Relaxed structures from a DFT study of AlCpI2 adsorbed on Al/Rh-terminated RhAl(110)

They can include metastable forms and reference structures, such as a clean host or a free molecule. Learned potentials proposed many of the starting structures, and made any amorphous part.

A slab (Al33C5H5I2Rh32), relaxed in rev-vdW-DF2 with the first 32 atoms held:
77
Lattice="10.3569 0 0 -3.4523 9.7646 0 0 0 25" pbc="T T F"
Rh 0.863 1.221 6
Al 3.452 1.221 6
Rh 6.042 1.221 6
Al 8.631 1.221 6
Al 0 3.662 6
Rh 2.589 3.662 6
Al 5.178 3.662 6
Rh 7.768 3.662 6
Rh -0.863 6.103 6
Al 1.726 6.103 6
Rh 4.315 6.103 6
Al 6.905 6.103 6
Al -1.726 8.544 6
Rh 0.863 8.544 6
Al 3.452 8.544 6
Rh 6.042 8.544 6
Al 0 0 8.114
Rh 2.589 0 8.114
Al 5.178 0 8.114
Rh 7.768 0 8.114
Rh -0.863 2.441 8.114
Al 1.726 2.441 8.114
Rh 4.315 2.441 8.114
Al 6.905 2.441 8.114
Al -1.726 4.882 8.114
Rh 0.863 4.882 8.114
Al 3.452 4.882 8.114
Rh 6.042 4.882 8.114
Rh -2.589 7.324 8.114
Al 0 7.324 8.114
Rh 2.589 7.324 8.114
Al 5.179 7.324 8.114
Rh 0.864 1.221 10.197
Al 3.462 1.234 10.241
Rh 6.054 1.212 10.191
Al 0 3.661 10.246
Rh 2.578 3.672 10.188
Al 5.178 3.662 10.236
Rh 7.78 3.653 10.191
Rh -0.864 6.099 10.197
Rh 4.302 6.11 10.188
Al 6.895 6.089 10.241
Al -1.725 8.544 10.24
Rh 0.866 8.547 10.197
Al 3.453 8.544 10.246
Rh 6.041 8.543 10.197
Al 8.627 1.223 10.282
Al 1.731 6.099 10.28
Rh 4.329 2.453 12.246
Rh 6.035 4.866 12.246
Rh -0.827 2.479 12.302
Rh 0.852 4.828 12.302
Al 0.058 7.283 12.344
Rh -2.56 7.354 12.3
Rh 2.638 7.352 12.302
Rh -0.882 9.727 12.301
Rh 4.292 9.718 12.302
Al 5.116 0.048 12.419
Al 10.311 0.033 12.362
Al 1.797 2.393 12.404
Al 6.909 2.438 12.427
Al 3.456 4.88 12.441
Al 8.565 4.926 12.419
Al 5.248 7.273 12.404
Al -1.708 8.528 14.31
I -0.117 3.754 14.722
I 3.323 8.63 14.722
H 3.56 0.195 16.135
H 8.095 6.286 16.142
H 0.259 7.263 16.118
H 0.95 0.888 16.197
C -1.984 7.336 16.195
C -0.655 7.851 16.171
C -2.883 8.44 16.22
H 6.388 8.379 16.2
C -0.733 9.274 16.192
C -2.11 9.638 16.217

A slab (Al33C5H5I2Rh32), relaxed in rev-vdW-DF2 with the first 32 atoms held:
77
Lattice="10.3569 0 0 -3.4523 9.7646 0 0 0 25" pbc="T T F"
Rh 0.863 1.221 6
Al 3.452 1.221 6
Rh 6.042 1.221 6
Al 8.631 1.221 6
Al 0 3.662 6
Rh 2.589 3.662 6
Al 5.178 3.662 6
Rh 7.768 3.662 6
Rh -0.863 6.103 6
Al 1.726 6.103 6
Rh 4.315 6.103 6
Al 6.905 6.103 6
Al -1.726 8.544 6
Rh 0.863 8.544 6
Al 3.452 8.544 6
Rh 6.042 8.544 6
Al 0 0 8.114
Rh 2.589 0 8.114
Al 5.178 0 8.114
Rh 7.768 0 8.114
Rh -0.863 2.441 8.114
Al 1.726 2.441 8.114
Rh 4.315 2.441 8.114
Al 6.905 2.441 8.114
Al -1.726 4.882 8.114
Rh 0.863 4.882 8.114
Al 3.452 4.882 8.114
Rh 6.042 4.882 8.114
Rh -2.589 7.324 8.114
Al 0 7.324 8.114
Rh 2.589 7.324 8.114
Al 5.179 7.324 8.114
Rh 0.855 1.228 10.18
Al 3.451 1.22 10.233
Rh 6.051 1.215 10.178
Rh 2.557 3.68 10.203
Al 5.19 3.654 10.233
Rh 7.776 3.655 10.177
Rh -0.837 6.079 10.205
Rh 4.288 6.128 10.202
Al 6.904 6.105 10.233
Rh 0.894 8.528 10.205
Rh 6.031 8.55 10.181
Al -1.739 8.552 10.239
Al 8.632 1.22 10.252
Al -0.005 3.658 10.28
Al 1.724 6.105 10.284
Al 3.454 8.55 10.282
Rh 2.59 0.014 12.238
Rh 4.312 2.433 12.229
Rh 6.05 4.889 12.229
Rh 7.754 7.317 12.239
Rh 7.773 0.012 12.272
Rh 9.486 2.433 12.271
Al 3.514 4.841 12.323
Al -0.075 7.377 12.326
Al 5.182 0.028 12.403
Al 1.729 2.423 12.404
Al 6.894 2.45 12.448
Rh 0.892 4.921 12.429
Al 8.605 4.87 12.402
Rh 2.564 7.283 12.432
Al 5.192 7.326 12.412
Al -3.443 9.758 12.454
C 0.739 5.886 14.464
C 1.588 7.108 14.467
H 3.854 4.646 14.629
C 1.593 4.747 14.603
C 2.951 6.713 14.617
H -0.291 5.915 14.824
H 1.198 8.063 14.822
H 1.221 3.783 14.962
C 2.981 5.25 14.955
H 3.702 7.398 15.012
Al 2.846 4.922 16.914
I 3.452 2.653 17.699
I 1.883 6.652 18.404

A slab (Al33C5H5I2Rh32), relaxed in rev-vdW-DF2 with the first 32 atoms held:
77
Lattice="10.3569 0 0 -3.4523 9.7646 0 0 0 25" pbc="T T F"
Rh 0.863 1.221 6
Al 3.452 1.221 6
Rh 6.042 1.221 6
Al 8.631 1.221 6
Al 0 3.662 6
Rh 2.589 3.662 6
Al 5.178 3.662 6
Rh 7.768 3.662 6
Rh -0.863 6.103 6
Al 1.726 6.103 6
Rh 4.315 6.103 6
Al 6.905 6.103 6
Al -1.726 8.544 6
Rh 0.863 8.544 6
Al 3.452 8.544 6
Rh 6.042 8.544 6
Al 0 0 8.114
Rh 2.589 0 8.114
Al 5.178 0 8.114
Rh 7.768 0 8.114
Rh -0.863 2.441 8.114
Al 1.726 2.441 8.114
Rh 4.315 2.441 8.114
Al 6.905 2.441 8.114
Al -1.726 4.882 8.114
Rh 0.863 4.882 8.114
Al 3.452 4.882 8.114
Rh 6.042 4.882 8.114
Rh -2.589 7.324 8.114
Al 0 7.324 8.114
Rh 2.589 7.324 8.114
Al 5.179 7.324 8.114
Rh 0.856 1.212 10.194
Al 3.457 1.217 10.245
Rh 6.027 1.232 10.192
Al -0.002 3.663 10.236
Rh 2.595 3.671 10.193
Rh 7.763 3.657 10.197
Rh -0.861 6.109 10.198
Rh 4.329 6.091 10.189
Al 6.902 6.105 10.239
Al 3.45 8.545 10.239
Rh 6.057 8.534 10.189
Rh 0.847 8.554 10.192
Al 8.625 1.216 10.26
Al 5.173 3.653 10.267
Al 1.728 6.11 10.259
Al -1.721 8.551 10.269
Rh 7.755 0.002 12.247
Rh 2.582 7.334 12.247
Rh 2.593 0.041 12.311
Al 1.725 2.441 12.31
Rh 4.277 2.423 12.31
Rh -0.831 2.461 12.297
Rh 0.855 4.845 12.297
Rh 6.071 4.915 12.31
Al 8.625 4.886 12.335
Rh 7.744 7.283 12.315
Al 6.897 2.437 12.419
Al 3.468 4.908 12.422
Al 0 7.331 12.421
Al 5.117 7.366 12.388
Al 1.78 9.726 12.439
Al 6.885 9.74 12.425
Al 6.845 6.135 14.33
I 3.546 1.157 14.71
I -0.053 3.699 14.696
H 4.715 7.604 15.836
H 4.739 4.908 16.03
C 5.588 6.984 16.033
C 5.599 5.565 16.136
H 7.259 8.48 16.093
C 6.927 7.447 16.168
C 6.947 5.147 16.329
C 7.77 6.313 16.349
H 7.293 4.119 16.412
H -1.505 6.329 16.452

A slab (Al33C5H5I2Rh32), relaxed in rev-vdW-DF2 with the first 32 atoms held:
77
Lattice="10.3569 0 0 -3.4523 9.7646 0 0 0 25" pbc="T T F"
Rh 0.863 1.221 6
Al 3.452 1.221 6
Rh 6.042 1.221 6
Al 8.631 1.221 6
Al 0 3.662 6
Rh 2.589 3.662 6
Al 5.178 3.662 6
Rh 7.768 3.662 6
Rh -0.863 6.103 6
Al 1.726 6.103 6
Rh 4.315 6.103 6
Al 6.905 6.103 6
Al -1.726 8.544 6
Rh 0.863 8.544 6
Al 3.452 8.544 6
Rh 6.042 8.544 6
Al 0 0 8.114
Rh 2.589 0 8.114
Al 5.178 0 8.114
Rh 7.768 0 8.114
Rh -0.863 2.441 8.114
Al 1.726 2.441 8.114
Rh 4.315 2.441 8.114
Al 6.905 2.441 8.114
Al -1.726 4.882 8.114
Rh 0.863 4.882 8.114
Al 3.452 4.882 8.114
Rh 6.042 4.882 8.114
Rh -2.589 7.324 8.114
Al 0 7.324 8.114
Rh 2.589 7.324 8.114
Al 5.179 7.324 8.114
Rh 0.857 1.212 10.194
Al 3.455 1.219 10.236
Rh 6.047 1.225 10.197
Al -0.005 3.665 10.246
Rh 2.596 3.67 10.194
Rh 7.782 3.651 10.193
Rh -0.847 6.093 10.193
Rh 4.3 6.113 10.189
Al 6.906 6.102 10.239
Rh 0.861 8.538 10.197
Al 3.455 8.542 10.239
Rh 6.027 8.556 10.189
Al 8.636 1.229 10.268
Al 5.184 3.667 10.259
Al 1.72 6.096 10.268
Al -1.729 8.537 10.259
Rh 6.054 4.879 12.247
Rh -2.582 7.313 12.247
Rh 2.601 0.034 12.296
Al 1.729 2.439 12.311
Rh 4.287 2.418 12.297
Rh -0.822 2.457 12.31
Rh 0.862 4.839 12.31
Rh 2.612 7.363 12.313
Rh 4.286 9.73 12.313
Al 1.732 9.761 12.332
Al 6.913 2.445 12.421
Al 3.472 4.905 12.424
Al 8.576 4.921 12.441
Al -0.001 7.314 12.42
Al 5.239 7.281 12.389
Al 6.889 9.738 12.424
Al 3.505 8.509 14.33
I 3.475 1.2 14.697
I -0.115 3.743 14.708
H 5.649 7.097 15.861
C 4.752 7.683 16.048
H 8.978 0.024 16.084
H 3.135 6.129 16.059
C 3.428 7.172 16.153
C 4.687 9.1 16.165
C 2.541 8.273 16.329
C 3.322 9.467 16.337
H 6.39 0.716 16.425
H 1.458 8.217 16.408

A slab (Al33C5H5I2Rh32), relaxed in rev-vdW-DF2 with the first 32 atoms held:
77
Lattice="10.3569 0 0 -3.4523 9.7646 0 0 0 25" pbc="T T F"
Rh 0.863 1.221 6
Al 3.452 1.221 6
Rh 6.042 1.221 6
Al 8.631 1.221 6
Al 0 3.662 6
Rh 2.589 3.662 6
Al 5.178 3.662 6
Rh 7.768 3.662 6
Rh -0.863 6.103 6
Al 1.726 6.103 6
Rh 4.315 6.103 6
Al 6.905 6.103 6
Al -1.726 8.544 6
Rh 0.863 8.544 6
Al 3.452 8.544 6
Rh 6.042 8.544 6
Al 0 0 8.114
Rh 2.589 0 8.114
Al 5.178 0 8.114
Rh 7.768 0 8.114
Rh -0.863 2.441 8.114
Al 1.726 2.441 8.114
Rh 4.315 2.441 8.114
Al 6.905 2.441 8.114
Al -1.726 4.882 8.114
Rh 0.863 4.882 8.114
Al 3.452 4.882 8.114
Rh 6.042 4.882 8.114
Rh -2.589 7.324 8.114
Al 0 7.324 8.114
Rh 2.589 7.324 8.114
Al 5.179 7.324 8.114
Rh 0.876 1.212 10.191
Al 3.453 1.22 10.246
Rh 6.031 1.231 10.188
Al 8.632 1.222 10.235
Al -0.008 3.65 10.242
Rh 2.588 3.658 10.198
Rh 7.755 3.67 10.189
Rh -0.863 6.102 10.197
Al 1.727 6.102 10.24
Rh 4.319 6.105 10.197
Al 6.906 6.103 10.246
Rh 0.865 8.545 10.196
Rh 6.055 8.536 10.19
Al 3.463 8.559 10.24
Al 5.184 3.658 10.28
Al -1.729 8.547 10.282
Rh 7.783 0.013 12.245
Rh 9.489 2.426 12.246
Rh 2.627 0.037 12.302
Rh 4.306 2.386 12.302
Al 3.511 4.842 12.343
Rh 0.895 4.916 12.304
Rh 6.09 4.912 12.302
Rh 2.573 7.288 12.298
Rh 7.744 7.278 12.302
Al 6.909 2.44 12.441
Al 1.661 2.486 12.421
Al -1.655 4.832 12.405
Al -0.044 7.356 12.362
Al 5.118 7.372 12.418
Al 1.798 9.717 12.402
Al -3.447 9.762 12.427
Al 1.759 6.1 14.311
I 3.32 1.321 14.722
I 6.792 6.176 14.723
H 3.591 4.656 16.125
H 3.735 7.354 16.113
H 0.981 3.96 16.169
C 1.371 4.974 16.209
C 2.748 5.342 16.175
H -0.489 6.226 16.214
C 0.597 6.17 16.225
C 2.824 6.765 16.181
C 1.497 7.277 16.209
H 1.216 8.328 16.176

A slab (Al33C5H5I2Rh32), relaxed in rev-vdW-DF2 with the first 32 atoms held:
77
Lattice="10.3569 0 0 -3.4523 9.7646 0 0 0 25" pbc="T T F"
Rh 0.863 1.221 6
Al 3.452 1.221 6
Rh 6.042 1.221 6
Al 8.631 1.221 6
Al 0 3.662 6
Rh 2.589 3.662 6
Al 5.178 3.662 6
Rh 7.768 3.662 6
Rh -0.863 6.103 6
Al 1.726 6.103 6
Rh 4.315 6.103 6
Al 6.905 6.103 6
Al -1.726 8.544 6
Rh 0.863 8.544 6
Al 3.452 8.544 6
Rh 6.042 8.544 6
Al 0 0 8.114
Rh 2.589 0 8.114
Al 5.178 0 8.114
Rh 7.768 0 8.114
Rh -0.863 2.441 8.114
Al 1.726 2.441 8.114
Rh 4.315 2.441 8.114
Al 6.905 2.441 8.114
Al -1.726 4.882 8.114
Rh 0.863 4.882 8.114
Al 3.452 4.882 8.114
Rh 6.042 4.882 8.114
Rh -2.589 7.324 8.114
Al 0 7.324 8.114
Rh 2.589 7.324 8.114
Al 5.179 7.324 8.114
Rh 0.841 1.238 10.203
Rh 6.03 1.209 10.211
Rh 2.615 3.641 10.202
Al 0.006 3.671 10.233
Rh 7.775 3.677 10.211
Rh -0.866 6.108 10.175
Al 1.711 6.114 10.241
Rh 4.344 6.086 10.202
Al -1.724 8.543 10.24
Rh 0.858 8.546 10.175
Al 3.446 8.536 10.233
Rh 6.018 8.56 10.202
Al 3.445 1.214 10.261
Al 8.642 1.213 10.283
Al 5.171 3.667 10.262
Al 6.909 6.113 10.26
Al 6.879 2.46 12.206
Rh 0.847 4.884 12.239
Rh 2.583 7.339 12.239
Al 1.761 2.415 12.339
Al 3.379 4.934 12.334
Rh -2.58 7.344 12.256
Al 5.216 7.3 12.338
Rh -0.879 9.75 12.256
Rh -0.862 2.462 12.393
Rh 4.344 2.481 12.426
Rh 6.016 4.844 12.423
Al -1.735 4.95 12.356
Al -3.415 9.738 12.413
Al 1.658 9.752 12.355
Rh 4.296 9.756 12.394
Al -0.003 7.326 12.503
Al 8.087 1.605 14.341
C 4.237 3.424 14.464
C 5.098 4.638 14.464
C 5.079 2.278 14.589
C 6.458 4.221 14.587
H 3.212 3.458 14.838
H 4.729 5.594 14.839
C 6.493 2.736 14.906
H 4.704 1.342 15.006
H 7.219 4.885 15.001
I -0.115 2.874 15.169
I 4.128 8.913 15.159
H 6.601 2.661 16.014
